Relaxed structures: Fm-3m BaO(100) on C2/c ZrMo2O8(001)

6 cells of BaO(100) on 2 of ZrMo2O8(001), with [011] along [010]; the film is strained by +0.7% and −1.9% in the plane and +0.6% along its normal. The learned potential PET-MAD placed the film on the substrate, for up to three pairs of terminations. DFT then relaxed up to 6 Å on each side of the interface, with the rest of the substrate held and the rest of the film rigid, and the same atoms of each slab alone.

The strained slab of Fm-3m BaO(100) alone (42 Ba and 42 O atoms), relaxed in r2SCAN+rVV10:
84
Lattice="-4.4336 6.481 0 -9.4739 -6.481 0 0 0 30.24" pbc="T T F"
Ba -6.403 -4.356 6.82
Ba -3.246 -2.195 6.82
Ba -8.618 -1.114 6.82
Ba -0.088 -0.034 6.82
Ba -5.46 1.048 6.82
Ba -2.302 3.207 6.821
O -9.095 -3.827 6.963
O -5.937 -1.667 6.963
O -11.311 -0.585 6.963
O -2.778 0.495 6.963
O -8.153 1.575 6.963
O -4.996 3.734 6.963
O -6.404 -4.356 9.478
O -3.246 -2.196 9.477
O -8.62 -1.116 9.477
O -0.088 -0.036 9.477
O -5.462 1.045 9.478
O -2.304 3.205 9.477
Ba -9.089 -3.815 9.562
Ba -5.931 -1.655 9.562
Ba -11.306 -0.575 9.562
Ba -2.773 0.505 9.562
Ba -8.147 1.585 9.562
Ba -4.99 3.746 9.562
Ba -6.401 -4.354 12.35
O -9.088 -3.814 12.35
Ba -3.243 -2.194 12.35
O -5.93 -1.654 12.35
Ba -8.618 -1.114 12.35
O -11.305 -0.574 12.35
Ba -0.085 -0.034 12.35
O -2.772 0.506 12.35
Ba -5.46 1.047 12.35
O -8.147 1.587 12.35
Ba -2.302 3.207 12.35
O -4.989 3.747 12.35
O -6.401 -4.354 15.126
Ba -9.088 -3.814 15.126
O -3.243 -2.194 15.126
Ba -5.93 -1.654 15.126
O -8.618 -1.114 15.126
Ba -11.305 -0.574 15.126
O -0.085 -0.034 15.126
Ba -2.772 0.506 15.126
O -5.46 1.047 15.126
Ba -8.147 1.587 15.126
O -2.302 3.207 15.126
Ba -4.989 3.747 15.126
Ba -6.401 -4.354 17.902
O -9.088 -3.814 17.902
Ba -3.243 -2.194 17.902
O -5.93 -1.654 17.902
Ba -8.618 -1.114 17.902
O -11.305 -0.574 17.902
Ba -0.085 -0.034 17.902
O -2.772 0.506 17.902
Ba -5.46 1.047 17.902
O -8.147 1.587 17.902
Ba -2.302 3.207 17.902
O -4.989 3.747 17.902
Ba -9.086 -3.812 20.692
Ba -5.928 -1.651 20.692
Ba -11.302 -0.571 20.692
Ba -2.77 0.509 20.692
Ba -8.144 1.589 20.692
Ba -4.986 3.749 20.692
O -6.409 -4.355 20.753
O -3.251 -2.194 20.753
O -8.626 -1.114 20.753
O -0.093 -0.034 20.753
O -5.468 1.046 20.753
O -2.31 3.206 20.753
O -9.091 -3.827 23.292
O -5.934 -1.667 23.292
O -11.308 -0.587 23.292
O -2.776 0.493 23.292
O -8.15 1.574 23.292
O -4.992 3.734 23.292
Ba -6.401 -4.358 23.436
Ba -3.243 -2.198 23.436
Ba -8.618 -1.117 23.436
Ba -0.085 -0.037 23.436
Ba -5.46 1.043 23.436
Ba -2.302 3.203 23.436
